Relaxed structures: R3m KNO3(11-20) on P42/mnm MgF2(110)

3 cells of KNO3(11-20) on 4 of MgF2(110), with [2-201] along [1-11]; the film is strained by +5.0% and −3.5% in the plane and +0.8% along its normal. The learned potential PET-MAD placed the film on the substrate, for up to three pairs of terminations. DFT then relaxed up to 6 Å on each side of the interface, with the rest of the substrate held and the rest of the film rigid, and the same atoms of each slab alone.

The interface (96 F, 21 K, 48 Mg, 21 N and 63 O atoms), relaxed in r2SCAN+rVV10:
249
Lattice="3.0267 6.4861 0 -9.08 6.4861 0 0 0 51.2" pbc="T T F"
F -0.003 0.006 6.508
F -6.056 6.492 6.508
F -3.029 6.492 6.508
F -0.003 6.492 6.508
F -1.512 2.018 7.706
F -4.538 4.469 7.695
F -1.511 4.469 7.695
F 1.515 4.469 7.695
Mg -7.568 6.487 7.659
Mg -4.542 6.487 7.659
Mg -1.515 6.487 7.659
Mg 1.512 6.487 7.659
F -7.565 8.504 7.706
F -4.538 8.504 7.706
F -1.512 8.504 7.706
F -4.538 10.955 7.695
Mg -3.025 3.244 7.913
Mg 0.002 3.243 7.913
Mg -6.052 9.73 7.913
Mg -3.025 9.73 7.913
F -6.055 6.482 9.064
F -3.029 6.482 9.064
F -0.002 6.482 9.064
F 3.025 6.482 9.064
F -3.027 3.248 9.821
F 0 3.248 9.821
F -6.053 9.734 9.821
F -3.027 9.734 9.821
Mg 0 0 11.037
Mg -6.053 6.486 11.037
Mg -3.026 6.486 11.037
Mg 0 6.486 11.037
F -1.513 1.288 11.07
Mg -4.54 3.245 11.118
Mg -1.513 3.245 11.118
Mg 1.513 3.245 11.118
F -4.539 5.201 11.075
F -1.513 5.201 11.075
F 1.514 5.201 11.075
F -7.566 7.774 11.07
F -4.54 7.774 11.07
F -1.513 7.774 11.07
Mg -4.54 9.731 11.118
F -4.539 11.687 11.075
F -3.027 3.243 12.368
F 0 3.243 12.368
F -6.053 9.729 12.368
F -3.027 9.729 12.368
F 0 0 13.052
F -6.053 6.486 13.052
F -3.027 6.486 13.052
F 0 6.486 13.052
F -1.513 1.963 14.332
Mg -3.027 3.243 14.332
Mg 0 3.243 14.332
F -4.54 4.523 14.332
F -1.513 4.523 14.332
F 1.513 4.523 14.332
Mg -7.567 6.486 14.332
Mg -4.54 6.486 14.332
Mg -1.513 6.486 14.332
Mg 1.513 6.486 14.332
F -7.567 8.45 14.332
F -4.54 8.45 14.332
F -1.513 8.45 14.332
Mg -6.053 9.729 14.332
Mg -3.027 9.729 14.332
F -4.54 11.009 14.332
F 0 0 15.611
F -6.053 6.486 15.611
F -3.027 6.486 15.611
F 0 6.486 15.611
F -3.027 3.243 16.295
F 0 3.243 16.295
F -6.053 9.729 16.295
F -3.027 9.729 16.295
Mg 0 0 17.575
F -1.513 1.28 17.575
Mg -4.54 3.243 17.575
Mg -1.513 3.243 17.575
Mg 1.513 3.243 17.575
F -4.54 5.206 17.575
F -1.513 5.206 17.575
F 1.513 5.206 17.575
Mg -6.053 6.486 17.575
Mg -3.027 6.486 17.575
Mg 0 6.486 17.575
F -7.567 7.766 17.575
F -4.54 7.766 17.575
F -1.513 7.766 17.575
Mg -4.54 9.729 17.575
F -4.54 11.693 17.575
F -3.027 3.243 18.854
F 0 3.243 18.854
F -6.053 9.729 18.854
F -3.027 9.729 18.854
F 0 0 19.538
F -6.053 6.486 19.538
F -3.027 6.486 19.538
F 0 6.486 19.538
F -1.509 1.957 20.827
Mg -3.023 3.24 20.829
Mg 0 3.242 20.836
F -4.533 4.522 20.824
F -1.51 4.522 20.829
F 1.507 4.528 20.822
Mg -7.575 6.486 20.823
Mg -4.542 6.485 20.813
Mg -1.504 6.484 20.813
Mg 1.514 6.485 20.841
F -7.57 8.447 20.83
F -4.544 8.446 20.82
F -1.507 8.445 20.82
Mg -6.055 9.731 20.824
Mg -3.027 9.728 20.818
F -4.542 11.012 20.814
F -6.064 6.477 22.1
F -3.01 6.483 22.089
F -0.005 6.484 22.147
F -0.001 0.001 22.152
F -3.006 3.204 22.804
F -0.004 3.247 22.815
F -3.022 9.723 22.773
F -6.063 9.772 22.781
F -4.534 5.189 23.985
Mg -3.056 6.469 24.027
F -4.54 7.764 23.99
Mg -1.513 3.241 24.138
F -1.541 5.211 24.149
Mg -9.074 6.481 24.143
Mg -6.023 6.472 24.054
Mg -0.017 6.461 24.13
F -7.53 7.74 24.147
Mg -7.559 9.732 24.118
Mg -4.533 9.741 24.087
Mg -1.51 9.717 24.08
F -1.524 1.255 24.183
F 1.512 5.22 24.175
F -1.55 7.731 24.174
F -4.519 11.719 24.164
F -6.017 9.673 25.316
F -3.021 9.749 25.322
F -3.068 3.211 25.39
F 0.02 3.159 25.389
O -3.401 6.527 26.134
O -5.587 6.436 26.223
O -8.844 6.729 26.288
O 0.007 6.688 26.253
N -4.47 6.487 26.793
K -1.569 2.406 27.323
O -1.116 5.131 27.283
N -0.416 6.138 27.307
N -5.949 12.526 27.34
O 2.36 5.081 27.396
K -6.943 8.706 27.37
K -2.253 8.667 27.36
O -4.407 6.526 28.04
O -8.329 6.409 28.361
O -0.13 6.706 28.406
O -4.499 9.625 28.842
O -3.648 3.511 29.032
O 0.377 3.348 29.061
K -6.261 5.653 29.953
K -2.18 5.689 29.983
O -5.941 8.498 30.019
N -4.987 9.311 29.951
O -0.949 1.979 30.106
N -0.047 2.846 30.13
N -4.008 2.973 30.115
K 1.802 5.565 30.117
O -1.843 8.553 30.108
O -4.553 9.846 31.004
O 0.411 3.257 31.223
O -3.529 3.384 31.192
O -8.23 6.642 31.701
O -4.194 6.642 31.701
O -0.158 6.642 31.701
K -1.667 2.36 32.796
O -5.231 5.081 32.799
O -1.195 5.081 32.799
N -4.53 6.111 32.797
N -0.494 6.111 32.797
K -6.711 8.847 32.796
K -2.676 8.847 32.796
O -6.239 11.567 32.799
N -5.539 12.597 32.797
O -8.234 6.648 33.892
O -4.198 6.648 33.892
O -0.162 6.648 33.892
O -3.69 3.399 34.441
O 0.346 3.399 34.441
O -4.698 9.885 34.441
O -0.691 1.837 35.538
N 0.01 2.868 35.537
K -6.207 5.603 35.535
K -2.171 5.603 35.535
K 1.864 5.603 35.535
O -5.735 8.324 35.538
O -1.7 8.324 35.538
N -5.034 9.354 35.537
N -0.999 9.354 35.537
O -3.694 3.405 36.631
O 0.342 3.405 36.631
O -4.702 9.891 36.631
O -8.23 6.642 37.18
O -4.194 6.642 37.18
O -0.158 6.642 37.18
K -1.667 2.36 38.275
O -5.231 5.081 38.278
O -1.195 5.081 38.278
N -4.53 6.111 38.276
N -0.494 6.111 38.276
K -6.711 8.847 38.275
K -2.676 8.847 38.275
O -6.239 11.567 38.278
N -5.539 12.597 38.276
O -8.234 6.648 39.371
O -4.198 6.648 39.371
O -0.162 6.648 39.371
O -3.584 3.293 39.957
O 0.452 3.293 39.957
O -4.592 9.779 39.957
N -0.036 2.904 41.04
N -5.081 9.39 41.04
N -1.045 9.39 41.04
O -0.947 2.05 41.056
K -6.223 5.656 41.062
K -2.187 5.656 41.062
K 1.848 5.656 41.062
O -5.992 8.536 41.056
O -1.956 8.536 41.056
O -3.679 3.422 42.116
O 0.357 3.422 42.116
O -4.688 9.908 42.116
O -8.132 6.674 42.718
O -4.097 6.674 42.718
O -0.061 6.674 42.718
N -8.82 6.433 43.748
N -4.784 6.433 43.748
N -0.748 6.433 43.748
K -1.756 2.565 43.771
O -5.412 5.362 43.841
O -1.376 5.362 43.841
K -6.801 9.051 43.771
K -2.765 9.051 43.771
O -6.421 11.848 43.841
O 0.19 0.814 44.649
O -4.855 7.3 44.649
O -0.819 7.3 44.649

The strained slab of R3m KNO3(11-20) alone (21 K, 21 N and 63 O atoms), relaxed in r2SCAN+rVV10:
105
Lattice="3.0267 6.4861 0 -9.08 6.4861 0 0 0 32" pbc="T T F"
O 0.217 0.831 6.923
O -4.827 7.317 6.923
O -0.792 7.317 6.923
O -5.394 5.371 7.718
O -1.359 5.371 7.718
O -6.403 11.857 7.718
K -1.75 2.538 7.78
N -8.794 6.439 7.817
N -4.759 6.439 7.817
N -0.723 6.439 7.817
K -6.794 9.023 7.781
K -2.759 9.024 7.78
O -8.095 6.666 8.845
O -4.06 6.667 8.846
O -0.024 6.666 8.845
O -3.667 3.416 9.42
O 0.368 3.416 9.42
O -4.676 9.902 9.42
O -0.93 2.035 10.482
N -0.022 2.895 10.498
K -6.191 5.635 10.475
K -2.155 5.635 10.475
K 1.881 5.635 10.475
O -5.974 8.521 10.483
O -1.939 8.521 10.482
N -5.066 9.381 10.498
N -1.031 9.381 10.498
O -3.566 3.283 11.582
O 0.47 3.283 11.582
O -4.574 9.769 11.582
O -8.21 6.635 12.166
O -4.174 6.635 12.166
O -0.139 6.635 12.166
K -1.647 2.353 13.261
O -5.211 5.073 13.264
O -1.175 5.073 13.264
N -4.51 6.103 13.262
N -0.475 6.103 13.262
K -6.691 8.839 13.261
K -2.656 8.839 13.261
O -6.22 11.559 13.264
N -5.519 12.589 13.262
O -8.214 6.641 14.357
O -4.178 6.641 14.357
O -0.143 6.641 14.357
O -3.67 3.392 14.906
O 0.366 3.392 14.906
O -4.679 9.878 14.906
O -0.671 1.83 16.004
N 0.03 2.86 16.002
K -6.187 5.596 16
K -2.151 5.596 16
K 1.884 5.596 16
O -5.715 8.316 16.004
O -1.68 8.316 16.004
N -5.015 9.346 16.002
N -0.979 9.346 16.002
O -3.674 3.398 17.097
O 0.362 3.398 17.097
O -4.683 9.884 17.097
O -8.21 6.635 17.645
O -4.174 6.635 17.645
O -0.139 6.635 17.645
K -1.647 2.353 18.74
O -5.211 5.073 18.743
O -1.175 5.073 18.743
N -4.51 6.103 18.741
N -0.475 6.103 18.741
K -6.691 8.839 18.74
K -2.656 8.839 18.74
O -6.22 11.559 18.743
N -5.519 12.589 18.741
O -8.214 6.641 19.836
O -4.178 6.641 19.836
O -0.143 6.641 19.836
O -3.564 3.286 20.422
O 0.472 3.286 20.422
O -4.573 9.772 20.422
O -0.927 2.043 21.521
N -4.052 2.897 21.505
N -0.017 2.897 21.505
K -6.203 5.649 21.528
K -2.167 5.649 21.528
K 1.868 5.649 21.528
O -5.972 8.529 21.521
O -1.936 8.529 21.521
N -5.061 9.383 21.505
O -3.659 3.414 22.581
O 0.376 3.414 22.581
O -4.668 9.9 22.581
O -8.112 6.666 23.183
O -4.077 6.666 23.183
O -0.041 6.666 23.183
K -1.736 2.558 24.236
N -8.8 6.426 24.213
N -4.764 6.426 24.213
N -0.729 6.426 24.213
K -6.781 9.044 24.236
K -2.745 9.044 24.236
O -5.392 5.354 24.306
O -1.356 5.354 24.306
O -6.401 11.84 24.306
O 0.21 0.806 25.114
O -4.835 7.292 25.114
O -0.799 7.292 25.114
